Relaxed point defects in HfPd2S6 (R-3m)

Each is one defect in a periodic cell, named by the atoms that it adds and removes. Nearby atoms may have rearranged, and its site needn't be the most stable one. Unless it was free, the lattice is the bulk crystal's, which may come from another functional.

Pd in place of one Hf atom (Hf8Pd19S54, charge -2), loosely relaxed in r2SCAN+rVV10:
81
Lattice="-5.3497 -9.266 0 5.3497 -9.266 0 1.7832 -5.1478 16.2953" pbc="T T T"
Hf 0.005 -6.148 0.018
Hf -1.824 -9.242 0.111
Hf -3.574 -6.253 0.111
S 1.805 -11.31 1.384
S 3.604 -8.296 1.395
S 0.078 -8.243 1.425
S -1.756 -5.076 1.422
S 1.794 -5.139 1.433
S -0.026 -1.981 1.39
S -0.024 -14.402 1.479
S -1.781 -11.352 1.478
S -3.485 -8.19 1.619
S 0.018 -18.541 4.378
S -1.764 -15.455 4.39
S 1.8 -15.449 4.385
S -3.555 -12.362 4.389
S 0.032 -12.358 4.395
S 3.588 -12.353 4.384
S -1.763 -9.269 4.399
S 1.803 -9.274 4.392
S 0.012 -6.186 4.397
Pd 0.013 -16.491 5.615
Pd -1.765 -13.4 5.615
Pd 1.807 -13.394 5.625
Pd -3.552 -10.31 5.615
Pd 0.022 -10.307 5.629
Pd 3.582 -10.309 5.619
Pd -1.77 -7.219 5.625
Pd 1.797 -7.222 5.622
Pd 0.014 -4.133 5.619
S 1.789 -17.523 6.835
S 0.016 -14.438 6.842
S 3.577 -14.432 6.841
S -1.771 -11.349 6.835
S 5.36 -11.346 6.836
S 0.012 -8.256 6.846
S 3.575 -8.262 6.843
S 1.798 -5.169 6.837
S 1.804 -11.341 6.864
S -0.015 -18.512 9.447
S -1.793 -15.42 9.442
S 1.771 -15.425 9.439
S -3.578 -12.336 9.448
S -0.022 -12.341 9.421
S 3.554 -12.333 9.449
S -1.794 -9.25 9.444
S 1.766 -9.244 9.442
S -0.007 -6.159 9.449
Pd 1.768 -19.549 10.665
Pd -0.015 -16.46 10.662
Pd 3.552 -16.464 10.66
Pd -1.8 -13.374 10.666
Pd 1.761 -13.375 10.656
Pd 5.335 -13.372 10.669
Pd -0.024 -10.289 10.659
Pd 3.547 -10.282 10.669
Pd 1.768 -7.191 10.669
S 1.77 -17.496 11.888
S -0.021 -14.408 11.893
S 3.546 -14.412 11.885
S -1.806 -11.328 11.9
S 1.751 -11.323 11.89
S 5.337 -11.32 11.895
S -0.018 -8.233 11.899
S 3.546 -8.226 11.894
S 1.765 -5.141 11.906
S 5.276 -15.483 14.648
S -0.007 -18.532 14.841
S 1.71 -15.433 14.847
S 3.571 -12.322 14.799
S 1.811 -9.269 14.799
S 1.808 -21.696 14.88
S 3.541 -18.597 14.85
S -1.823 -15.375 14.879
S -0.021 -12.364 14.895
Hf 5.356 -17.418 16.162
Hf 3.615 -14.435 16.161
Hf 1.784 -17.524 16.261
Hf -1.807 -17.424 16.279
Pd 7.125 -14.414 16.278
Hf 5.383 -11.395 16.291

Pd in place of one Hf atom (Hf8Pd19S54, charge -4), relaxed in r2SCAN+rVV10:
81
Lattice="-5.3497 -9.266 0 5.3497 -9.266 0 1.7832 -5.1478 16.2953" pbc="T T T"
Hf -3.599 -12.262 0.001
Hf 3.607 -6.26 -0.001
Hf -0.004 -6.151 0.047
Hf -1.837 -9.221 0.205
Hf -3.564 -6.273 0.191
S 1.821 -11.296 1.346
S 3.593 -8.318 1.364
S 0.134 -8.241 1.425
S 1.801 -5.135 1.439
S -1.74 -5.024 1.425
S -0.049 -1.976 1.37
S -0.037 -14.396 1.494
S -1.776 -11.366 1.501
S -3.331 -8.102 1.776
S 0.041 -18.505 4.363
S -1.746 -15.418 4.371
S 1.836 -15.396 4.389
S -3.52 -12.325 4.368
S 0.053 -12.321 4.387
S 3.606 -12.324 4.386
S -1.707 -9.238 4.386
S 1.821 -9.248 4.386
S 0.049 -6.147 4.379
Pd 0.037 -16.456 5.599
Pd -1.747 -13.369 5.603
Pd 1.823 -13.365 5.633
Pd -3.527 -10.276 5.595
Pd 0.043 -10.28 5.636
Pd 3.605 -10.279 5.613
Pd -1.742 -7.187 5.612
Pd 1.817 -7.193 5.611
Pd 0.037 -4.1 5.609
S 1.804 -17.502 6.826
S 0.019 -14.415 6.83
S 3.594 -14.414 6.844
S -1.769 -11.322 6.834
S 5.382 -11.319 6.828
S 0.019 -8.231 6.848
S 3.592 -8.231 6.828
S 1.805 -5.145 6.832
S 1.821 -11.316 6.863
S 1.766 -15.447 9.443
S -0.037 -12.361 9.428
S -1.81 -9.264 9.447
S -0.021 -18.532 9.458
S -1.809 -15.446 9.463
S -3.598 -12.359 9.463
S 3.553 -12.355 9.457
S 1.764 -9.262 9.461
S -0.02 -6.175 9.466
Pd 1.746 -19.578 10.682
Pd -0.033 -16.484 10.679
Pd 3.526 -16.491 10.68
Pd -1.821 -13.399 10.677
Pd 1.742 -13.398 10.655
Pd 5.311 -13.402 10.697
Pd -0.039 -10.312 10.66
Pd 3.531 -10.309 10.688
Pd 1.747 -7.221 10.693
S 1.735 -17.531 11.912
S -0.038 -14.43 11.905
S 3.49 -14.44 11.906
S -1.823 -11.354 11.906
S 1.731 -11.357 11.904
S 5.303 -11.352 11.924
S -0.052 -8.281 11.904
S 3.531 -8.259 11.92
S 1.743 -5.173 11.929
S 5.112 -15.573 14.517
S 3.566 -12.3 14.792
S 1.829 -9.273 14.8
S 1.836 -21.698 14.927
S 3.529 -18.646 14.872
S -0.014 -18.533 14.856
S -1.81 -15.351 14.936
S 1.652 -15.426 14.872
S -0.029 -12.372 14.941
Hf 3.628 -14.442 16.09
Hf 0.011 -8.132 16.104
Hf 1.793 -17.518 16.246
Pd 7.124 -14.415 16.292

Pd in place of one S atom (Hf9Pd19S53, charge -2), loosely relaxed in r2SCAN+rVV10:
81
Lattice="-5.3497 -9.266 0 5.3497 -9.266 0 1.7832 -5.1478 16.2953" pbc="T T T"
Hf -0.002 -6.183 0.036
Hf -0.001 -18.534 0.133
Hf -1.776 -15.448 0.117
Hf 1.784 -15.448 0.122
Hf 0.003 -12.352 0.075
Hf -3.563 -12.35 0.11
Hf 3.565 -12.347 0.119
Hf -1.784 -9.264 0.109
Hf 1.792 -9.272 0.104
S 0.002 -8.223 1.537
S -1.764 -5.165 1.534
S 1.768 -5.165 1.524
S 0.002 -14.41 1.556
S -1.772 -11.33 1.554
S 1.766 -11.331 1.56
S -3.586 -8.255 1.623
S 3.591 -8.252 1.621
S 0.004 -2.049 1.625
Pd 0.006 -18.503 3.621
S -1.814 -15.452 4.357
S 1.807 -15.444 4.359
S -3.563 -12.403 4.359
S -0.001 -12.378 4.448
S 3.548 -12.397 4.371
S -1.738 -9.299 4.39
S 1.741 -9.306 4.398
S -0.003 -6.212 4.411
Pd -0.002 -16.508 5.49
Pd -3.58 -10.306 5.482
Pd 3.582 -10.304 5.486
Pd -1.8 -13.42 5.631
Pd 1.783 -13.415 5.648
Pd -1.788 -7.242 5.609
Pd 1.781 -7.245 5.611
Pd -0.005 -4.144 5.598
Pd -0.002 -10.354 5.697
S 1.706 -17.571 6.69
S 5.348 -11.272 6.668
S 3.638 -8.303 6.692
S 3.568 -14.451 6.84
S 1.77 -5.185 6.834
S -0.015 -14.443 6.867
S -1.781 -11.407 6.914
S -0.006 -8.275 6.861
S 1.742 -11.417 6.95
S 0.006 -12.28 9.284
S -0.009 -18.5 9.381
S -1.796 -15.417 9.36
S 1.781 -15.416 9.357
S -3.586 -12.315 9.376
S 3.574 -12.313 9.377
S -1.798 -9.216 9.37
S 1.789 -9.221 9.373
S -0.004 -6.135 9.395
Pd 1.777 -19.529 10.596
Pd -0.008 -16.44 10.584
Pd 3.557 -16.436 10.6
Pd -1.79 -13.351 10.562
Pd 1.781 -13.353 10.565
Pd 5.343 -13.353 10.613
Pd -0.007 -10.251 10.578
Pd 3.559 -10.265 10.604
Pd 1.779 -7.175 10.603
S 1.772 -17.476 11.826
S -0.008 -14.367 11.786
S 3.563 -14.398 11.846
S -1.77 -11.31 11.802
S 1.755 -11.313 11.81
S 5.345 -11.302 11.84
S 3.562 -8.21 11.833
S -0.011 -8.198 11.851
S 1.762 -5.137 11.852
S -0.005 -18.535 14.935
S 3.586 -18.536 14.942
S -1.784 -15.437 14.948
S 1.788 -15.433 14.932
S -0.016 -12.362 14.922
S 3.596 -12.361 14.928
S 1.783 -9.223 14.926
S 1.792 -21.628 14.958
S 5.361 -15.441 14.95

Pd in place of one S atom (Hf9Pd19S53, charge -4), relaxed in r2SCAN+rVV10:
81
Lattice="-5.3497 -9.266 0 5.3497 -9.266 0 1.7832 -5.1478 16.2953" pbc="T T T"
Hf 1.749 -15.427 0.14
Hf -3.583 -12.333 0.135
Hf -0.02 -12.347 0.057
Hf 3.543 -12.319 0.134
Hf -1.817 -9.241 0.103
Hf 1.765 -9.238 0.105
Hf -0.026 -6.155 0.062
Hf 3.543 -6.162 0.105
Hf 5.319 -9.247 0.174
S -0.031 -8.211 1.54
S -1.797 -5.137 1.55
S 1.742 -5.144 1.543
S -0.04 -14.382 1.563
S -1.793 -11.311 1.551
S 1.73 -11.318 1.558
S -3.601 -8.239 1.64
S 3.52 -8.215 1.617
S -0.027 -2.008 1.669
Pd 0.062 -18.601 3.5
S -1.789 -15.449 4.351
S 1.827 -15.446 4.362
S -3.515 -12.42 4.387
S 3.553 -12.426 4.38
S -1.708 -9.328 4.416
S 1.743 -9.322 4.397
S 0.021 -6.227 4.417
S 0.019 -12.402 4.483
Pd 0.021 -16.548 5.439
Pd -3.567 -10.328 5.483
Pd 3.606 -10.325 5.455
Pd -1.768 -7.261 5.619
Pd 1.807 -7.26 5.617
Pd 0.02 -4.159 5.603
Pd -1.756 -13.438 5.688
Pd 1.794 -13.436 5.688
Pd 0.021 -10.377 5.737
S 1.713 -17.593 6.675
S 5.36 -11.283 6.657
S 3.672 -8.327 6.656
S 1.79 -5.204 6.849
S 3.591 -14.471 6.851
S 0.014 -14.445 6.942
S 0.015 -8.283 6.882
S -1.717 -11.446 7.01
S 1.757 -11.434 6.998
S -0.004 -12.274 9.182
S -1.793 -15.424 9.339
S 1.795 -15.422 9.341
S -1.801 -9.213 9.341
S -0.004 -18.506 9.371
S -3.593 -12.318 9.361
S 3.591 -12.317 9.37
S 1.799 -9.215 9.353
S 0.002 -6.137 9.388
Pd -1.79 -13.354 10.528
Pd 1.782 -13.356 10.534
Pd -0.004 -10.256 10.541
Pd 1.777 -19.533 10.585
Pd -0.004 -16.443 10.567
Pd 3.564 -16.44 10.589
Pd 5.345 -13.36 10.616
Pd 3.563 -10.267 10.594
Pd 1.78 -7.174 10.592
S 1.772 -17.479 11.818
S -0.009 -14.358 11.752
S -1.759 -11.316 11.767
S 1.745 -11.324 11.774
S 5.344 -11.306 11.845
S -0.009 -8.196 11.849
S 3.565 -8.208 11.82
S 3.586 -14.425 11.866
S 1.764 -5.145 11.86
S -0.041 -18.499 14.926
S 3.584 -18.511 14.94
S 1.767 -15.398 14.93
S -0.036 -12.328 14.924
S 3.56 -12.334 14.905
S 1.767 -9.207 14.948
S 1.776 -21.602 14.967
S -1.82 -15.409 14.962
S 5.35 -15.41 14.969

Hf in place of one S atom (Hf10Pd18S53, charge -2), loosely relaxed in r2SCAN+rVV10:
81
Lattice="-5.3497 -9.266 0 5.3497 -9.266 0 1.7832 -5.1478 16.2953" pbc="T T T"
Hf -1.248 -12.895 0.117
S 0.469 -18.091 1.336
S -1.335 -15.024 1.333
S 2.269 -14.982 1.282
S -3.125 -11.878 1.335
S 2.269 -8.853 1.341
S -1.292 -8.817 1.283
S 0.51 -5.707 1.259
S 0.531 -11.852 1.369
S 4.046 -11.868 1.358
S 0.612 -18.3 4.617
S -1.17 -15.188 4.61
S 2.407 -15.21 4.619
S -2.893 -12.097 4.589
S 0.646 -12.13 4.584
S 4.192 -12.14 4.648
S -1.148 -9.026 4.609
S 2.399 -9.032 4.614
S 0.611 -5.916 4.648
Pd 0.609 -16.245 5.844
Pd -2.947 -10.065 5.842
Pd 0.615 -10.077 5.841
Pd 2.398 -13.156 5.859
Pd -1.157 -13.144 5.855
Pd 4.181 -10.07 5.852
Pd -1.166 -6.979 5.858
Pd 2.4 -6.976 5.852
Pd 0.629 -3.866 5.866
S -1.178 -17.274 7.045
S 0.633 -20.351 7.071
S 2.39 -17.285 7.057
S -2.956 -14.185 7.11
S 0.616 -14.19 7.055
S 4.18 -14.209 7.123
S -1.165 -11.094 7.053
S 2.388 -11.1 7.057
S 0.609 -8.002 7.099
S 2.565 -15.023 9.172
S 0.735 -5.856 9.231
S -1.184 -8.964 9.343
S 0.597 -12.064 9.38
S -2.923 -12.005 9.424
S 4.228 -11.971 9.383
S 2.426 -9.009 9.446
S -1.112 -15.224 9.542
S 0.544 -18.195 9.63
Pd 4.261 -16.117 10.433
Pd 2.419 -13.076 10.53
Pd 6.004 -13.069 10.544
Pd -1.156 -13.096 10.628
Pd 0.588 -10.01 10.587
Pd 2.385 -19.239 10.726
Pd 0.696 -16.123 10.7
Pd 2.406 -6.952 10.653
Pd 4.102 -10.048 10.782
S 4.228 -14.103 11.732
S -2.969 -14.127 11.833
S 0.678 -14.083 11.834
S -1.169 -11.023 11.838
S 0.538 -7.917 11.77
S 2.285 -11.129 11.873
S 2.504 -17.048 11.97
S 0.519 -20.309 12.144
S 3.6 -8.325 12.395
Hf 0.564 -18.016 12.929
S 2.188 -19.066 14.726
S 0.464 -16.092 14.691
S 4.049 -16.013 14.654
S -1.307 -12.91 14.691
S 2.31 -12.898 14.689
S 5.818 -12.88 14.715
S 0.521 -9.796 14.691
S 2.29 -6.775 14.692
Hf 4.064 -18.038 16.137
Hf 2.29 -15.001 16.127
Hf 5.848 -14.984 16.106
Hf 0.489 -11.888 16.111
Hf 2.279 -21.192 16.182
Hf -1.32 -14.954 16.166
Hf 4.056 -12.041 16.24
Hf 2.165 -8.743 16.239

Hf in place of one S atom (Hf10Pd18S53, charge -4), loosely relaxed in r2SCAN+rVV10:
81
Lattice="-5.3497 -9.266 0 5.3497 -9.266 0 1.7832 -5.1478 16.2953" pbc="T T T"
Hf 0.013 -18.536 0.119
Hf 0.001 -12.371 0.134
Hf -1.765 -9.308 0.126
Hf 1.77 -9.315 0.132
Hf -0.001 -6.19 0.085
Hf -1.757 -15.419 0.156
Hf 1.76 -15.419 0.151
Hf -3.526 -12.369 0.173
Hf 3.532 -12.366 0.155
S 0.002 -14.416 1.62
S -1.77 -11.336 1.622
S 1.765 -11.343 1.627
S -0.001 -8.25 1.562
S -1.764 -5.178 1.566
S 1.758 -5.184 1.57
S -3.617 -8.279 1.717
S 3.625 -8.274 1.715
S 0.003 -2.017 1.735
Hf -0.023 -18.589 3.602
S -1.812 -15.361 4.31
S 1.831 -15.361 4.326
S -3.5 -12.444 4.319
S 3.507 -12.436 4.322
S -1.669 -9.267 4.336
S 1.681 -9.279 4.334
S 0.01 -6.179 4.404
S 0.007 -12.366 4.512
Pd 0.007 -16.493 5.307
Pd -3.545 -10.304 5.311
Pd 3.55 -10.306 5.327
Pd -1.769 -7.213 5.576
Pd 1.786 -7.216 5.57
Pd 0.002 -4.126 5.576
Pd -1.767 -13.395 5.715
Pd 1.769 -13.393 5.724
Pd -0.001 -10.324 5.723
S 1.678 -17.579 6.543
S 5.355 -11.208 6.53
S 3.676 -8.305 6.542
S 3.585 -14.444 6.845
S 1.76 -5.179 6.839
S 0 -8.243 6.873
S -0.008 -14.354 7.017
S -1.731 -11.391 7.014
S 1.714 -11.387 7.016
S -1.804 -15.429 9.321
S 1.79 -15.437 9.324
S -3.592 -12.326 9.334
S 0.001 -12.315 9.255
S 3.586 -12.321 9.345
S -1.803 -9.219 9.328
S 1.788 -9.22 9.342
S -0.002 -18.505 9.361
S -0.007 -6.145 9.369
Pd -1.797 -13.365 10.533
Pd 1.788 -13.372 10.536
Pd -0.01 -10.266 10.546
Pd 1.768 -19.547 10.575
Pd 3.554 -16.453 10.584
Pd -0.011 -16.447 10.564
Pd 5.341 -13.368 10.595
Pd 3.566 -10.275 10.579
Pd 1.772 -7.183 10.584
S 1.757 -17.495 11.809
S -0.008 -14.369 11.755
S -1.769 -11.328 11.762
S 1.748 -11.334 11.771
S 5.336 -11.327 11.842
S -0.019 -8.202 11.844
S 3.559 -8.222 11.806
S 1.76 -5.148 11.846
S 3.561 -14.421 11.856
S 1.801 -15.44 14.94
S 1.805 -21.628 14.968
S 0.008 -18.521 14.961
S 3.585 -18.521 14.955
S -1.768 -15.438 14.975
S 5.371 -15.434 14.993
S -0.03 -12.363 14.978
S 3.627 -12.37 14.994
S 1.799 -9.205 14.993

S in place of one Hf atom (Hf8Pd18S55, charge -2), loosely relaxed in r2SCAN+rVV10:
81
Lattice="-5.3497 -9.266 0 5.3497 -9.266 0 1.7832 -5.1478 16.2953" pbc="T T T"
Hf -1.785 -9.168 0.047
Hf 0.026 -6.141 0.039
Hf 1.88 -9.205 0.079
Hf 1.63 -2.943 0.213
Hf 3.59 -12.381 0.32
S 0.002 -14.398 1.434
S -3.552 -8.242 1.361
S 3.607 -8.228 1.386
S -1.789 -11.26 1.481
S 1.715 -11.281 1.521
S 0.025 -8.224 1.468
S -1.824 -5.266 1.508
S 1.797 -5.149 1.46
S -0.071 -2.378 1.959
S 0.015 -18.546 4.324
S -1.771 -15.468 4.368
S 1.782 -15.47 4.369
S -3.542 -12.394 4.359
S 0.003 -12.395 4.386
S 3.555 -12.403 4.365
S -1.767 -9.282 4.356
S 1.794 -9.282 4.36
S 0.013 -6.196 4.365
Pd 0.007 -16.514 5.587
Pd -1.776 -13.424 5.614
Pd 1.782 -13.425 5.617
Pd -3.555 -10.324 5.566
Pd 0.011 -10.327 5.588
Pd 3.578 -10.326 5.567
Pd -1.773 -7.235 5.585
Pd 1.793 -7.237 5.591
Pd 0.01 -4.149 5.585
S 1.792 -17.543 6.796
S 3.577 -14.446 6.809
S -1.781 -11.359 6.805
S 1.801 -11.361 6.806
S 5.361 -11.349 6.786
S 0.007 -8.271 6.806
S 3.576 -8.281 6.801
S 1.779 -5.18 6.814
S -0.006 -14.492 6.864
S 3.563 -12.341 9.45
S 1.769 -9.235 9.439
S -0.004 -18.511 9.451
S -1.798 -15.425 9.462
S 1.775 -15.428 9.465
S -3.573 -12.336 9.461
S -0.008 -12.342 9.454
S -1.799 -9.245 9.459
S -0.014 -6.16 9.466
Pd 1.771 -19.548 10.68
Pd -0.012 -16.464 10.682
Pd 3.554 -16.462 10.688
Pd -1.792 -13.371 10.683
Pd 1.774 -13.373 10.679
Pd 5.339 -13.369 10.681
Pd -0.012 -10.284 10.664
Pd 3.555 -10.283 10.655
Pd 1.77 -7.194 10.683
S 1.768 -17.503 11.917
S -0.008 -14.409 11.907
S 3.561 -14.407 11.911
S -1.787 -11.31 11.905
S 1.775 -11.307 11.892
S 5.326 -11.308 11.901
S -0.011 -8.244 11.91
S 3.548 -8.245 11.898
S 1.77 -5.136 11.912
S 1.764 -21.378 14.698
S -1.749 -15.511 14.667
S 5.462 -15.564 14.823
S 1.823 -15.4 14.846
S 3.548 -12.352 14.834
S 0.034 -12.335 14.807
S -0.118 -18.427 14.922
S 3.643 -18.434 14.927
S 1.742 -9.196 14.973
S 1.918 -5.719 15.758
Hf 0.047 -20.61 16.249
Hf 3.509 -20.638 16.215
Hf 1.75 -17.482 16.235

S in place of one Hf atom (Hf8Pd18S55, charge -4), loosely relaxed in r2SCAN+rVV10:
81
Lattice="-5.3497 -9.266 0 5.3497 -9.266 0 1.7832 -5.1478 16.2953" pbc="T T T"
Hf 1.754 -9.155 0.01
Hf -0.05 -6.122 0.024
Hf -1.914 -9.196 0.08
Hf -1.597 -2.872 0.132
Hf 1.777 -3.143 0.327
S 3.535 -8.237 1.314
S -0.012 -14.387 1.42
S 1.812 -11.247 1.441
S -3.61 -8.199 1.397
S -0.038 -8.214 1.444
S -1.8 -5.099 1.421
S -1.704 -11.278 1.509
S 1.819 -5.288 1.499
S 0.094 -2.376 1.904
S 0.051 -18.518 4.351
S -1.727 -15.435 4.38
S 1.834 -15.428 4.385
S -3.476 -12.366 4.408
S 0.059 -12.357 4.406
S 3.594 -12.364 4.401
S -1.721 -9.244 4.374
S 1.832 -9.245 4.368
S 0.052 -6.16 4.38
Pd 0.047 -16.481 5.603
Pd -1.726 -13.394 5.645
Pd 1.826 -13.394 5.645
Pd -3.517 -10.294 5.598
Pd 0.048 -10.294 5.611
Pd 3.609 -10.296 5.599
Pd -1.737 -7.203 5.611
Pd 1.828 -7.204 5.608
Pd 0.046 -4.12 5.614
S 1.813 -17.521 6.824
S -1.755 -11.335 6.84
S 1.822 -11.334 6.839
S 5.38 -11.332 6.826
S 3.603 -8.252 6.817
S 0.03 -8.247 6.83
S 1.812 -5.161 6.846
S 0.04 -14.464 6.877
S 3.606 -14.43 6.852
S -0.017 -18.546 9.448
S -3.588 -12.365 9.441
S -0.021 -12.371 9.436
S 3.549 -12.374 9.444
S -1.809 -9.276 9.443
S 1.768 -9.268 9.437
S -1.802 -15.459 9.46
S 1.768 -15.463 9.463
S -0.021 -6.193 9.461
Pd 1.749 -19.589 10.673
Pd -0.034 -16.505 10.681
Pd 3.531 -16.506 10.684
Pd -1.812 -13.406 10.671
Pd 1.742 -13.411 10.675
Pd 5.315 -13.411 10.679
Pd -0.032 -10.321 10.65
Pd 3.531 -10.324 10.664
Pd 1.753 -7.234 10.678
S 1.734 -17.553 11.919
S -0.054 -14.455 11.913
S 3.508 -14.454 11.903
S -1.808 -11.351 11.889
S 1.733 -11.354 11.894
S 5.295 -11.358 11.897
S -0.032 -8.294 11.901
S 3.525 -8.286 11.916
S 1.753 -5.18 11.904
S 5.259 -15.455 14.585
S 1.8 -21.384 14.698
S 1.708 -15.394 14.84
S 0.002 -12.349 14.829
S 3.52 -12.315 14.785
S -0.065 -18.428 14.909
S 3.686 -18.422 14.909
S -1.934 -15.579 14.854
S 1.844 -9.198 14.939
S 1.568 -5.743 15.735
Hf 0.05 -20.627 16.19
Hf 3.51 -20.602 16.246
Hf 1.828 -17.474 16.222

S in place of one Hf atom (Hf8Pd18S55, charge +1, atomic moments summing to 0.7 μB), loosely relaxed in r2SCAN+rVV10:
81
Lattice="-5.3497 -9.266 0 5.3497 -9.266 0 1.7832 -5.1478 16.2953" pbc="T T T"
Hf -1.821 -9.294 0.005
Hf 1.81 -9.289 -0.001
Hf -3.57 -6.206 0.01
Hf 0 -6.217 0.001
Hf 3.56 -6.194 0.003
S -1.783 -11.364 1.445
S 1.782 -11.36 1.44
S -3.676 -8.305 1.392
S 3.684 -8.305 1.381
S 0.004 -1.973 1.365
S -0.003 -14.411 1.451
S 0 -8.289 1.458
S -1.781 -5.176 1.474
S 1.776 -5.179 1.481
S 0.003 -18.546 4.48
S -1.78 -15.463 4.477
S 1.785 -15.463 4.478
S -3.569 -12.365 4.476
S 0.002 -12.367 4.474
S 3.573 -12.365 4.476
S -1.786 -9.278 4.477
S 1.79 -9.278 4.476
S 0.002 -6.193 4.484
Pd 0 -16.498 5.714
Pd -1.783 -13.409 5.705
Pd 1.784 -13.408 5.705
Pd -3.567 -10.319 5.713
Pd 0.001 -10.319 5.706
Pd 3.568 -10.319 5.712
Pd -1.783 -7.231 5.715
Pd 1.785 -7.231 5.714
Pd 0.001 -4.142 5.712
S 1.782 -17.535 6.925
S -0.001 -14.442 6.918
S 3.565 -14.443 6.922
S -1.781 -11.358 6.918
S 1.781 -11.357 6.917
S 5.349 -11.356 6.923
S 0.001 -8.269 6.922
S 3.566 -8.268 6.924
S 1.784 -5.178 6.92
S 0 -18.502 9.366
S -1.782 -15.412 9.363
S 1.784 -15.411 9.365
S -3.564 -12.324 9.363
S 0.004 -12.323 9.369
S 3.566 -12.322 9.368
S -1.78 -9.236 9.365
S 1.785 -9.238 9.369
S 0.002 -6.145 9.362
Pd 1.784 -19.538 10.573
Pd 0 -16.448 10.574
Pd 3.568 -16.448 10.572
Pd -1.783 -13.361 10.574
Pd 1.784 -13.361 10.58
Pd 5.352 -13.36 10.574
Pd 0 -10.271 10.581
Pd 3.568 -10.271 10.582
Pd 1.784 -7.181 10.573
S 1.783 -17.488 11.803
S -0.005 -14.402 11.811
S 3.571 -14.402 11.809
S -1.789 -11.315 11.81
S 1.782 -11.313 11.812
S 5.354 -11.315 11.81
S 0 -8.217 11.809
S 3.564 -8.217 11.81
S 1.782 -5.134 11.806
S 0.002 -18.559 14.803
S 3.57 -18.562 14.815
S 1.784 -15.44 14.828
S -0.003 -12.38 14.842
S 3.564 -12.377 14.835
S 1.783 -9.323 14.827
S 1.776 -21.779 14.924
S -1.906 -15.431 14.898
S 5.475 -15.422 14.898
Hf 1.782 -17.518 16.268
Hf 0.01 -8.273 16.291
Hf 3.561 -8.277 16.287
S 1.774 -5.177 16.267
